Relaxed structures from a DFT study of S at the Σ13 (431)[-111] symmetric tilt grain boundary in fcc Cu

They can include metastable forms and reference structures, such as a clean host or a free molecule. Learned potentials proposed many of the starting structures, and made any amorphous part.

A periodic cell (204 Cu and 1 S atoms), relaxed in r2SCAN with the first 30 atoms held:
205
Lattice="8.2576 5.2632 0 -2.0644 10.5264 0 0 0 24.3957" pbc="T T T"
Cu -0.011 1.46 0
Cu 4.099 2.841 0
Cu 1.796 4.2 0
Cu 4.048 5.269 0
Cu 2.053 6.723 0
Cu -0.03 8.105 0
Cu 6.164 8.105 0
Cu 3.86 9.463 0
Cu -0.081 10.531 0
Cu 6.112 10.532 0
Cu 4.118 11.986 0
Cu 5.925 14.727 0
Cu 0.014 5.767 1.167
Cu 6.208 5.767 1.167
Cu 2.079 11.029 1.167
Cu 2.089 2.034 1.319
Cu 4.154 7.297 1.319
Cu 6.218 12.56 1.319
Cu -0.046 3.351 1.593
Cu 2.018 8.614 1.593
Cu 4.084 13.877 1.593
Cu -0.046 3.351 22.803
Cu 2.018 8.614 22.803
Cu 4.084 13.877 22.803
Cu 2.089 2.034 23.076
Cu 4.154 7.297 23.076
Cu 6.218 12.56 23.076
Cu 0.014 5.767 23.229
Cu 6.208 5.767 23.229
Cu 2.079 11.029 23.229
Cu 4.13 4.685 2.202
Cu 0 9.957 2.2
Cu 6.197 9.955 2.207
Cu 0.054 0.896 2.381
Cu 2.118 6.146 2.378
Cu 4.184 11.409 2.369
Cu 0.016 7.592 2.741
Cu 6.212 7.593 2.748
Cu 2.08 12.853 2.735
Cu 6.164 14.281 3.048
Cu 2.037 3.743 3.069
Cu 4.101 9.004 3.055
Cu 0.023 5.134 3.507
Cu 6.215 5.138 3.498
Cu 2.085 10.391 3.49
Cu 4.156 6.574 3.784
Cu 0.024 11.85 3.786
Cu 6.221 11.852 3.786
Cu 0.011 2.715 4.131
Cu 2.074 7.964 4.111
Cu 4.139 13.24 4.096
Cu 4.128 4.107 4.55
Cu -0.003 9.381 4.536
Cu 6.193 9.379 4.556
Cu 0.022 0.291 4.842
Cu 4.153 10.805 4.818
Cu 2.089 5.539 4.85
Cu 0.025 6.964 5.191
Cu 6.218 6.964 5.197
Cu 2.081 12.221 5.169
Cu 4.134 8.355 5.532
Cu 6.204 13.651 5.527
Cu 2.069 3.109 5.562
Cu 0.016 4.515 5.928
Cu 6.21 4.519 5.899
Cu 2.075 9.766 5.884
Cu 4.15 5.933 6.242
Cu 0.008 11.215 6.232
Cu 6.214 11.223 6.233
Cu 4.153 12.63 6.536
Cu 0.028 2.094 6.619
Cu 2.096 7.34 6.595
Cu 0.014 8.775 6.942
Cu 4.131 3.494 6.964
Cu 6.205 8.759 6.966
Cu 2.075 4.918 7.332
Cu 4.14 10.163 7.254
Cu 6.206 15.455 7.308
Cu 6.237 6.339 7.604
Cu 0.051 6.36 7.607
Cu 2.067 11.6 7.563
Cu 4.166 7.721 8.007
Cu 6.232 13.03 7.998
Cu 2.076 2.479 8.053
Cu 2.071 9.122 8.324
Cu 4.126 14.424 8.336
Cu 0.007 3.868 8.387
Cu 6.237 10.592 8.622
Cu 4.135 5.327 8.671
Cu -0.002 10.591 8.661
Cu 4.127 12.041 8.885
Cu 0.073 1.45 9.146
Cu 2.165 6.741 9.138
Cu 4.112 2.881 9.418
Cu 6.223 8.096 9.415
Cu 0.049 8.156 9.388
Cu 4.109 9.464 9.685
Cu 2.043 4.296 9.784
Cu 6.145 14.824 9.765
Cu 0.075 5.775 9.943
Cu 2.047 10.988 9.909
Cu 6.206 5.741 9.95
Cu 6.43 12.468 10.597
Cu 2.173 1.861 10.69
Cu 4.215 7.141 10.661
Cu 0.017 3.192 10.889
Cu 2.031 8.494 10.896
Cu 4.108 13.747 10.875
Cu 4.106 4.716 11.027
Cu 6.298 9.912 10.998
Cu -0.086 9.958 11.019
S 4.471 11.334 10.992
Cu 2.064 3.847 12.204
Cu 0.088 5.294 12.183
Cu 6.228 5.288 12.18
Cu 4.102 9.101 12.219
Cu 1.91 10.617 12.192
Cu 6.17 14.367 12.231
Cu 0.237 1.083 12.266
Cu 2.333 6.376 12.269
Cu 0.031 7.717 12.316
Cu 6.222 7.71 12.257
Cu 2.067 13.052 12.354
Cu 4.042 11.538 13.131
Cu 4.091 4.839 13.378
Cu -0.087 10.053 13.399
Cu 6.201 10.058 13.394
Cu -0.025 3.28 13.531
Cu 2.046 8.584 13.551
Cu 4.108 13.91 13.637
Cu 2.094 1.942 13.812
Cu 4.18 7.238 13.816
Cu 6.235 12.516 13.917
Cu 0.007 5.873 14.404
Cu 6.2 5.876 14.408
Cu 2.026 11.086 14.471
Cu 2.011 4.395 14.605
Cu 4.097 9.623 14.687
Cu 6.141 14.939 14.656
Cu 4.109 2.961 14.978
Cu 0.006 8.234 14.999
Cu 6.189 8.227 14.984
Cu 0.034 1.552 15.288
Cu 2.107 6.805 15.274
Cu 4.137 12.104 15.438
Cu 4.117 5.408 15.726
Cu 6.176 10.69 15.739
Cu -0.027 10.671 15.756
Cu -0.017 3.972 16.015
Cu 6.174 3.993 16.074
Cu 2.049 9.209 16.063
Cu 2.063 2.563 16.356
Cu 4.13 7.809 16.381
Cu 6.2 13.114 16.411
Cu 0.015 6.42 16.774
Cu 6.209 6.426 16.779
Cu 2.061 11.675 16.819
Cu 2.056 4.985 17.074
Cu 4.117 10.241 17.128
Cu 6.183 15.529 17.109
Cu 4.116 3.563 17.431
Cu 6.183 8.839 17.426
Cu -0.009 8.833 17.451
Cu 0.011 2.164 17.784
Cu 2.074 7.404 17.795
Cu 4.134 12.69 17.842
Cu 4.135 5.997 18.152
Cu 0 11.274 18.169
Cu 6.196 11.278 18.157
Cu 0.001 4.574 18.472
Cu 6.191 4.579 18.497
Cu 2.061 9.824 18.5
Cu 2.056 3.162 18.844
Cu 4.12 8.415 18.857
Cu 6.185 13.698 18.873
Cu 0.011 7.008 19.2
Cu 6.208 7.014 19.194
Cu 2.073 12.271 19.219
Cu 2.079 5.586 19.546
Cu 0.015 0.336 19.558
Cu 4.144 10.85 19.567
Cu 4.117 4.151 19.847
Cu 6.185 9.42 19.84
Cu -0.013 9.42 19.855
Cu 0.002 2.753 20.271
Cu 2.064 8.004 20.278
Cu 4.131 13.278 20.295
Cu 2.084 1.356 20.61
Cu 4.149 6.612 20.601
Cu 6.213 11.882 20.606
Cu 0.02 5.166 20.887
Cu 6.213 5.171 20.893
Cu 2.082 10.424 20.898
Cu 2.031 3.772 21.34
Cu 4.096 9.03 21.344
Cu 6.16 14.305 21.355
Cu 0.011 7.612 21.657
Cu 6.205 7.612 21.65
Cu 2.075 12.875 21.663
Cu 0.051 0.914 22.013
Cu 2.116 6.171 22.011
Cu 4.181 11.43 22.019
Cu 4.134 4.713 22.187
Cu 0.003 9.977 22.192
Cu 6.2 9.973 22.186

A periodic cell (203 Cu and 1 S atoms), relaxed in r2SCAN with the first 30 atoms held:
204
Lattice="8.2576 5.2632 0 -2.0644 10.5264 0 0 0 24.3957" pbc="T T T"
Cu -0.011 1.46 0
Cu 4.099 2.841 0
Cu 1.796 4.2 0
Cu 4.048 5.269 0
Cu 2.053 6.723 0
Cu -0.03 8.105 0
Cu 6.164 8.105 0
Cu 3.86 9.463 0
Cu -0.081 10.531 0
Cu 6.112 10.532 0
Cu 4.118 11.986 0
Cu 5.925 14.727 0
Cu 0.014 5.767 1.167
Cu 6.208 5.767 1.167
Cu 2.079 11.029 1.167
Cu 2.089 2.034 1.319
Cu 4.154 7.297 1.319
Cu 6.218 12.56 1.319
Cu -0.046 3.351 1.593
Cu 2.018 8.614 1.593
Cu 4.084 13.877 1.593
Cu -0.046 3.351 22.803
Cu 2.018 8.614 22.803
Cu 4.084 13.877 22.803
Cu 2.089 2.034 23.076
Cu 4.154 7.297 23.076
Cu 6.218 12.56 23.076
Cu 0.014 5.767 23.229
Cu 6.208 5.767 23.229
Cu 2.079 11.029 23.229
Cu 4.117 4.681 2.204
Cu -0.011 9.943 2.204
Cu 6.184 9.948 2.208
Cu 0.044 0.884 2.385
Cu 2.111 6.149 2.388
Cu 4.174 11.413 2.388
Cu 0.005 7.584 2.755
Cu 6.199 7.586 2.755
Cu 2.068 12.848 2.757
Cu 2.021 3.741 3.079
Cu 4.084 9.002 3.079
Cu 6.149 14.267 3.076
Cu 0.003 5.128 3.511
Cu 6.194 5.128 3.51
Cu 2.065 10.387 3.508
Cu 4.136 6.574 3.799
Cu 0.002 11.837 3.796
Cu 6.199 11.842 3.803
Cu -0.015 2.702 4.132
Cu 2.052 7.965 4.136
Cu 4.118 13.234 4.131
Cu 4.102 4.114 4.56
Cu -0.033 9.367 4.559
Cu 6.161 9.37 4.564
Cu -0.01 0.275 4.86
Cu 2.059 5.544 4.867
Cu 4.121 10.803 4.86
Cu -0.005 6.955 5.211
Cu 6.185 6.953 5.209
Cu 2.055 12.22 5.202
Cu 2.032 3.101 5.561
Cu 4.101 8.356 5.569
Cu 6.166 13.628 5.573
Cu -0.027 4.499 5.927
Cu 6.171 4.506 5.934
Cu 2.038 9.757 5.93
Cu 4.108 5.942 6.265
Cu -0.029 11.201 6.254
Cu 6.175 11.204 6.26
Cu -0.019 2.078 6.62
Cu 2.052 7.356 6.635
Cu 4.119 12.609 6.618
Cu 4.085 3.502 6.98
Cu -0.045 8.755 6.992
Cu 6.158 8.751 6.987
Cu 2.019 4.913 7.328
Cu 4.106 10.155 7.315
Cu 6.151 15.437 7.342
Cu -0.02 6.334 7.617
Cu 6.175 6.343 7.625
Cu 2.051 11.618 7.57
Cu 2.006 2.497 8.036
Cu 4.1 7.731 8.08
Cu 6.154 12.993 8.068
Cu -0.065 3.862 8.387
Cu 2.004 9.115 8.418
Cu 4.068 14.384 8.394
Cu 4.065 5.307 8.693
Cu -0.074 10.587 8.691
Cu 6.126 10.584 8.69
Cu -0.002 1.457 9.144
Cu 2.067 6.709 9.121
Cu 4.155 11.988 9.151
Cu 4.074 2.876 9.469
Cu -0.06 8.094 9.452
Cu 6.143 8.135 9.47
Cu 1.973 4.28 9.793
Cu 4.027 9.527 9.822
S 1.997 11.097 9.832
Cu 6.086 14.816 9.793
Cu -0.051 5.742 9.945
Cu 6.132 5.758 9.948
Cu 2.06 1.846 10.721
Cu 4.153 7.114 10.701
Cu 6.196 12.389 10.692
Cu -0.051 3.181 10.907
Cu 4.086 13.731 10.943
Cu 4.064 4.702 11.048
Cu 1.989 8.271 10.99
Cu -0.129 9.904 11.037
Cu 6.123 9.985 11.04
Cu 2.102 10.561 11.986
Cu 2.052 3.823 12.205
Cu 0.035 5.269 12.16
Cu 6.225 5.304 12.17
Cu 4.122 9.092 12.225
Cu 6.164 14.351 12.228
Cu -0.009 7.696 12.325
Cu 6.218 7.719 12.275
Cu 0.228 1.067 12.39
Cu 2.099 13.018 12.4
Cu 4.345 11.601 12.53
Cu 2.244 6.306 12.585
Cu 4.132 4.829 13.389
Cu 0.018 10.086 13.353
Cu 6.201 10.07 13.381
Cu 2.059 8.625 13.533
Cu -0.013 3.291 13.554
Cu 4.135 13.859 13.581
Cu 2.119 1.963 13.839
Cu 4.208 7.239 13.848
Cu 6.266 12.493 13.864
Cu 2.141 11.136 14.273
Cu 0.046 5.875 14.383
Cu 6.245 5.874 14.398
Cu 2.044 4.412 14.606
Cu 4.129 9.674 14.62
Cu 6.195 14.945 14.614
Cu 4.139 2.971 14.981
Cu 0.023 8.245 14.972
Cu 6.213 8.236 14.983
Cu 0.066 1.553 15.293
Cu 2.129 6.834 15.265
Cu 4.19 12.078 15.287
Cu 4.149 5.422 15.731
Cu 0.04 10.691 15.702
Cu 6.217 10.685 15.728
Cu 0.011 3.979 16.016
Cu 6.207 3.977 16.025
Cu 2.085 9.256 15.999
Cu 2.087 2.579 16.356
Cu 4.152 7.84 16.361
Cu 6.219 13.105 16.363
Cu 2.109 11.683 16.722
Cu 0.04 6.43 16.758
Cu 6.233 6.427 16.769
Cu 2.08 5.004 17.069
Cu 4.15 10.261 17.079
Cu 6.218 15.526 17.074
Cu 4.142 3.572 17.423
Cu 0.021 8.845 17.414
Cu 6.208 8.84 17.426
Cu 0.031 2.165 17.781
Cu 2.096 7.429 17.769
Cu 4.158 12.686 17.78
Cu 4.155 6.016 18.145
Cu 0.032 11.282 18.131
Cu 6.221 11.281 18.145
Cu 0.02 4.581 18.467
Cu 6.215 4.576 18.468
Cu 2.088 9.844 18.457
Cu 2.073 3.172 18.835
Cu 4.138 8.43 18.839
Cu 6.205 13.696 18.837
Cu 0.031 7.017 19.183
Cu 6.224 7.013 19.19
Cu 2.095 12.273 19.173
Cu 0.034 0.336 19.537
Cu 2.095 5.6 19.535
Cu 4.161 10.86 19.54
Cu 4.134 4.16 19.834
Cu 0.007 9.428 19.83
Cu 6.199 9.425 19.837
Cu 0.014 2.756 20.266
Cu 2.078 8.019 20.261
Cu 4.142 13.28 20.266
Cu 2.097 1.362 20.588
Cu 4.16 6.622 20.595
Cu 6.225 11.888 20.595
Cu 0.031 5.173 20.881
Cu 6.224 5.17 20.883
Cu 2.096 10.434 20.879
Cu 2.04 3.778 21.335
Cu 4.104 9.037 21.335
Cu 6.17 14.303 21.335
Cu 0.018 7.617 21.647
Cu 6.211 7.615 21.65
Cu 2.082 12.877 21.643
Cu 0.056 0.915 22.003
Cu 2.12 6.181 22.003
Cu 4.184 11.441 22.006
Cu 4.141 4.719 22.18
Cu 0.012 9.986 22.177
Cu 6.206 9.983 22.181

A periodic cell (203 Cu and 1 S atoms), relaxed in r2SCAN with the first 30 atoms held:
204
Lattice="8.2576 5.2632 0 -2.0644 10.5264 0 0 0 24.3957" pbc="T T T"
Cu -0.011 1.46 0
Cu 4.099 2.841 0
Cu 1.796 4.2 0
Cu 4.048 5.269 0
Cu 2.053 6.723 0
Cu -0.03 8.105 0
Cu 6.164 8.105 0
Cu 3.86 9.463 0
Cu -0.081 10.531 0
Cu 6.112 10.532 0
Cu 4.118 11.986 0
Cu 5.925 14.727 0
Cu 0.014 5.767 1.167
Cu 6.208 5.767 1.167
Cu 2.079 11.029 1.167
Cu 2.089 2.034 1.319
Cu 4.154 7.297 1.319
Cu 6.218 12.56 1.319
Cu -0.046 3.351 1.593
Cu 2.018 8.614 1.593
Cu 4.084 13.877 1.593
Cu -0.046 3.351 22.803
Cu 2.018 8.614 22.803
Cu 4.084 13.877 22.803
Cu 2.089 2.034 23.076
Cu 4.154 7.297 23.076
Cu 6.218 12.56 23.076
Cu 0.014 5.767 23.229
Cu 6.208 5.767 23.229
Cu 2.079 11.029 23.229
Cu 4.123 4.7 2.213
Cu -0.004 9.965 2.212
Cu 6.186 9.963 2.208
Cu 0.044 0.899 2.391
Cu 2.109 6.166 2.391
Cu 4.172 11.43 2.393
Cu 6.195 7.599 2.749
Cu 0.005 7.599 2.751
Cu 2.067 12.863 2.757
Cu 2.022 3.756 3.069
Cu 4.082 9.023 3.065
Cu 6.15 14.282 3.071
Cu 0.002 5.147 3.507
Cu 6.198 5.148 3.514
Cu 2.07 10.417 3.518
Cu 2.069 1.336 3.805
Cu 4.131 6.601 3.806
Cu 6.197 11.862 3.802
Cu -0.016 2.727 4.128
Cu 2.05 8 4.132
Cu 4.114 13.257 4.139
Cu 4.099 4.136 4.571
Cu -0.031 9.396 4.564
Cu 6.157 9.396 4.557
Cu -0.007 0.301 4.863
Cu 2.054 5.569 4.856
Cu 4.122 10.833 4.866
Cu -0.013 6.983 5.203
Cu 6.18 6.983 5.207
Cu 2.058 12.254 5.223
Cu 2.035 3.131 5.564
Cu 4.095 8.405 5.566
Cu 6.161 13.657 5.572
Cu -0.033 4.534 5.917
Cu 6.168 4.538 5.939
Cu 2.035 9.815 5.946
Cu 4.1 5.982 6.269
Cu -0.02 11.237 6.262
Cu 6.165 11.236 6.261
Cu -0.02 2.116 6.611
Cu 2.042 7.396 6.604
Cu 4.118 12.65 6.633
Cu 4.099 3.54 7.011
Cu -0.039 8.793 6.986
Cu 6.146 8.796 6.976
Cu 2.018 4.944 7.314
Cu 4.072 10.219 7.34
Cu 6.155 15.467 7.333
Cu -0.03 6.374 7.606
Cu 6.17 6.382 7.629
Cu 2.047 11.671 7.651
Cu 2.041 2.516 8.05
Cu 4.081 7.801 8.057
Cu 6.168 13.045 8.072
Cu -0.073 3.907 8.371
Cu 2.003 9.196 8.414
Cu 4.099 14.44 8.413
Cu 4.089 5.39 8.68
Cu -0.054 10.619 8.686
Cu 6.111 10.624 8.683
Cu 2.02 6.782 9.044
Cu -0.002 1.495 9.085
Cu 4.124 12.031 9.138
Cu 6.123 8.177 9.437
Cu 4.101 2.976 9.536
Cu -0.05 8.171 9.452
Cu 1.899 4.325 9.762
Cu 4.011 9.601 9.834
Cu 6.115 14.881 9.843
Cu -0.071 5.806 9.943
Cu 6.198 5.831 9.99
Cu 2.023 11.123 9.987
Cu 2.044 1.858 10.565
Cu 4.137 7.159 10.618
Cu 6.223 12.4 10.631
Cu -0.084 3.179 10.869
Cu 2.011 8.394 10.915
Cu 4.125 13.688 10.944
S 3.727 4.921 11.034
Cu 0.011 9.982 11.037
Cu 6.125 9.989 11.033
Cu 0.02 5.225 12.147
Cu 2.02 3.716 12.197
Cu 6.479 5.227 12.185
Cu 4.157 9.02 12.223
Cu 2.193 10.454 12.16
Cu 6.283 14.28 12.218
Cu 0.363 1.081 12.278
Cu 6.235 7.646 12.25
Cu 0.05 7.651 12.265
Cu 4.41 11.552 12.329
Cu 2.112 12.835 12.299
Cu 2.195 6.279 12.651
Cu 4.22 4.739 13.264
Cu 0.036 10.027 13.375
Cu 6.198 10.009 13.377
Cu -0.001 3.243 13.549
Cu 4.165 13.756 13.539
Cu 2.076 8.536 13.578
Cu 6.279 12.424 13.841
Cu 2.136 1.917 13.86
Cu 4.213 7.187 13.865
Cu 0.072 5.82 14.373
Cu 6.234 5.827 14.387
Cu 2.113 11.088 14.384
Cu 2.089 4.372 14.575
Cu 4.122 9.637 14.615
Cu 6.192 14.897 14.6
Cu 4.163 2.937 14.936
Cu 0.017 8.191 14.977
Cu 6.224 8.189 14.977
Cu 0.064 1.505 15.293
Cu 2.133 6.777 15.294
Cu 4.199 12.033 15.292
Cu 4.156 5.37 15.67
Cu 0.025 10.644 15.723
Cu 6.232 10.641 15.719
Cu 0.03 3.935 16.007
Cu 2.08 9.206 16.025
Cu 4.152 14.46 16.009
Cu 2.101 2.543 16.351
Cu 4.16 7.801 16.362
Cu 6.222 13.064 16.354
Cu 0.044 6.386 16.757
Cu 6.232 6.384 16.761
Cu 2.109 11.662 16.755
Cu 2.09 4.962 17.062
Cu 4.155 10.225 17.077
Cu 6.213 15.485 17.073
Cu 4.153 3.549 17.405
Cu 0.016 8.805 17.422
Cu 6.216 8.805 17.419
Cu 0.035 2.13 17.776
Cu 2.097 7.394 17.777
Cu 4.164 12.658 17.778
Cu 4.156 5.981 18.122
Cu 6.224 11.25 18.139
Cu 0.029 11.25 18.138
Cu 0.026 4.548 18.463
Cu 6.216 4.548 18.465
Cu 2.088 9.816 18.466
Cu 2.082 3.143 18.832
Cu 4.142 8.403 18.838
Cu 6.206 13.667 18.839
Cu 0.032 6.989 19.185
Cu 6.223 6.988 19.184
Cu 2.097 12.256 19.18
Cu 0.031 0.311 19.537
Cu 2.098 5.573 19.534
Cu 4.162 10.837 19.54
Cu 4.138 4.141 19.83
Cu 0.007 9.405 19.835
Cu 6.201 9.403 19.833
Cu 0.017 2.734 20.262
Cu 2.079 7.999 20.262
Cu 4.144 13.259 20.264
Cu 2.097 1.341 20.592
Cu 4.161 6.602 20.588
Cu 6.227 11.866 20.595
Cu 0.031 5.153 20.882
Cu 6.223 5.154 20.883
Cu 2.096 10.419 20.882
Cu 2.041 3.761 21.329
Cu 4.105 9.023 21.329
Cu 6.169 14.288 21.33
Cu 0.018 7.603 21.643
Cu 6.212 7.603 21.643
Cu 2.084 12.867 21.643
Cu 0.057 0.903 22.006
Cu 2.121 6.167 22.005
Cu 4.186 11.428 22.008
Cu 4.138 4.706 22.182
Cu 0.01 9.97 22.183
Cu 6.202 9.969 22.182

A periodic cell (203 Cu and 1 S atoms), relaxed in r2SCAN with the first 30 atoms held:
204
Lattice="8.2576 5.2632 0 -2.0644 10.5264 0 0 0 24.3957" pbc="T T T"
Cu -0.011 1.46 0
Cu 4.099 2.841 0
Cu 1.796 4.2 0
Cu 4.048 5.269 0
Cu 2.053 6.723 0
Cu -0.03 8.105 0
Cu 6.164 8.105 0
Cu 3.86 9.463 0
Cu -0.081 10.531 0
Cu 6.112 10.532 0
Cu 4.118 11.986 0
Cu 5.925 14.727 0
Cu 0.014 5.767 1.167
Cu 6.208 5.767 1.167
Cu 2.079 11.029 1.167
Cu 2.089 2.034 1.319
Cu 4.154 7.297 1.319
Cu 6.218 12.56 1.319
Cu -0.046 3.351 1.593
Cu 2.018 8.614 1.593
Cu 4.084 13.877 1.593
Cu -0.046 3.351 22.803
Cu 2.018 8.614 22.803
Cu 4.084 13.877 22.803
Cu 2.089 2.034 23.076
Cu 4.154 7.297 23.076
Cu 6.218 12.56 23.076
Cu 0.014 5.767 23.229
Cu 6.208 5.767 23.229
Cu 2.079 11.029 23.229
Cu 4.127 4.694 2.207
Cu -0.001 9.962 2.207
Cu 6.193 9.962 2.211
Cu 0.051 0.901 2.387
Cu 2.115 6.157 2.385
Cu 4.179 11.421 2.384
Cu 0.011 7.597 2.748
Cu 2.076 12.86 2.744
Cu 6.206 7.599 2.751
Cu 2.031 3.751 3.071
Cu 4.094 9.015 3.064
Cu 6.157 14.283 3.06
Cu 0.017 5.143 3.511
Cu 6.207 5.145 3.506
Cu 2.079 10.403 3.502
Cu 2.082 1.333 3.796
Cu 4.149 6.591 3.794
Cu 6.212 11.86 3.796
Cu 0.001 2.725 4.135
Cu 2.064 7.981 4.125
Cu 4.129 13.251 4.124
Cu 4.117 4.127 4.558
Cu -0.016 9.392 4.551
Cu 6.18 9.393 4.561
Cu 4.14 10.822 4.845
Cu 0.009 0.301 4.853
Cu 2.076 5.557 4.857
Cu 0.011 6.978 5.204
Cu 6.206 6.977 5.205
Cu 2.073 12.239 5.19
Cu 2.054 3.126 5.568
Cu 4.121 8.382 5.552
Cu 6.185 13.658 5.551
Cu -0.002 4.534 5.933
Cu 6.194 4.535 5.919
Cu 2.057 9.788 5.91
Cu -0.004 11.232 6.246
Cu 4.133 5.965 6.255
Cu 6.197 11.236 6.25
Cu 0.011 2.112 6.624
Cu 2.078 7.367 6.61
Cu 4.139 12.641 6.601
Cu 4.115 3.523 6.97
Cu -0.012 8.789 6.966
Cu 6.185 8.782 6.976
Cu 2.054 4.941 7.334
Cu 4.116 10.192 7.298
Cu 6.185 15.472 7.321
Cu 0.025 6.38 7.62
Cu 6.21 6.368 7.62
Cu 2.065 11.631 7.593
Cu 4.134 7.765 8.043
Cu 6.204 13.045 8.038
Cu 2.059 2.506 8.057
Cu -0.015 3.898 8.388
Cu 2.038 9.147 8.36
Cu 4.106 14.441 8.364
Cu 4.111 5.362 8.678
Cu -0.025 10.618 8.674
Cu 6.197 10.614 8.656
Cu 4.156 12.033 9.025
Cu 0.033 1.483 9.132
Cu 2.113 6.757 9.138
Cu 4.09 2.928 9.414
Cu 6.186 8.149 9.437
Cu -0.004 8.175 9.435
Cu 4.09 9.547 9.741
Cu 2.007 4.34 9.798
Cu 6.134 14.86 9.788
Cu 2.018 11.036 9.925
Cu 0.003 5.805 9.964
Cu 6.183 5.785 9.972
Cu 2.116 1.901 10.637
Cu 4.177 7.173 10.644
Cu 6.295 12.449 10.612
Cu -0.024 3.216 10.884
Cu 2.018 8.482 10.903
Cu 4.102 13.799 10.869
Cu 4.09 4.755 11.032
Cu -0.06 10.01 11.03
Cu 6.212 9.977 11.022
S 4.016 11.463 11.33
Cu 2.054 3.831 12.202
Cu 0.058 5.277 12.187
Cu 6.243 5.282 12.198
Cu 6.214 7.709 12.227
Cu 4.13 9.109 12.226
Cu 2.026 10.583 12.208
Cu 6.192 14.367 12.218
Cu 0.246 1.085 12.252
Cu 2.315 6.349 12.266
Cu 0.007 7.701 12.254
Cu 2.064 13.032 12.294
Cu 4.107 4.796 13.377
Cu -0.029 10.043 13.382
Cu 6.208 10.022 13.393
Cu -0.015 3.252 13.531
Cu 2.044 8.544 13.54
Cu 4.119 13.821 13.581
Cu 2.124 1.924 13.8
Cu 4.181 7.212 13.793
Cu 6.246 12.471 13.851
Cu 0.012 5.849 14.405
Cu 6.199 5.849 14.415
Cu 2.064 11.076 14.456
Cu 2.017 4.374 14.604
Cu 4.095 9.623 14.644
Cu 6.151 14.905 14.614
Cu 4.126 2.933 14.961
Cu 0.002 8.209 14.98
Cu 6.186 8.203 14.976
Cu 0.043 1.523 15.274
Cu 2.106 6.782 15.271
Cu 4.162 12.053 15.315
Cu 4.117 5.393 15.722
Cu -0.02 10.651 15.736
Cu 6.178 10.664 15.719
Cu -0.014 3.946 16.012
Cu 6.177 3.945 16.028
Cu 2.053 9.193 16.035
Cu 2.068 2.544 16.348
Cu 4.13 7.796 16.366
Cu 6.194 13.077 16.365
Cu 0.017 6.399 16.77
Cu 6.211 6.401 16.771
Cu 2.079 11.664 16.789
Cu 2.057 4.967 17.072
Cu 4.123 10.233 17.089
Cu 6.182 15.498 17.081
Cu 4.119 3.552 17.419
Cu -0.01 8.813 17.43
Cu 6.187 8.817 17.421
Cu 0.013 2.14 17.775
Cu 2.076 7.394 17.782
Cu 4.14 12.668 17.799
Cu 4.136 5.988 18.146
Cu 0.006 11.257 18.148
Cu 6.2 11.258 18.144
Cu 0.001 4.555 18.468
Cu 6.192 4.557 18.474
Cu 2.065 9.814 18.478
Cu 2.057 3.146 18.837
Cu 4.123 8.408 18.841
Cu 6.185 13.676 18.845
Cu 0.014 6.995 19.192
Cu 6.208 6.997 19.189
Cu 2.077 12.26 19.197
Cu 0.017 0.318 19.541
Cu 2.081 5.577 19.54
Cu 4.146 10.842 19.546
Cu 4.118 4.143 19.84
Cu -0.01 9.408 19.841
Cu 6.185 9.408 19.837
Cu 0.003 2.739 20.266
Cu 2.066 7.999 20.269
Cu 4.132 13.266 20.275
Cu 2.086 1.345 20.6
Cu 4.15 6.607 20.596
Cu 6.214 11.871 20.599
Cu 0.02 5.156 20.885
Cu 6.214 5.158 20.884
Cu 2.083 10.419 20.888
Cu 2.032 3.764 21.333
Cu 4.096 9.026 21.334
Cu 6.161 14.293 21.336
Cu 0.012 7.605 21.649
Cu 6.205 7.604 21.646
Cu 2.077 12.868 21.651
Cu 0.051 0.906 22.008
Cu 2.116 6.166 22.008
Cu 4.181 11.429 22.01
Cu 4.133 4.709 22.185
Cu 0.003 9.971 22.187
Cu 6.197 9.968 22.185
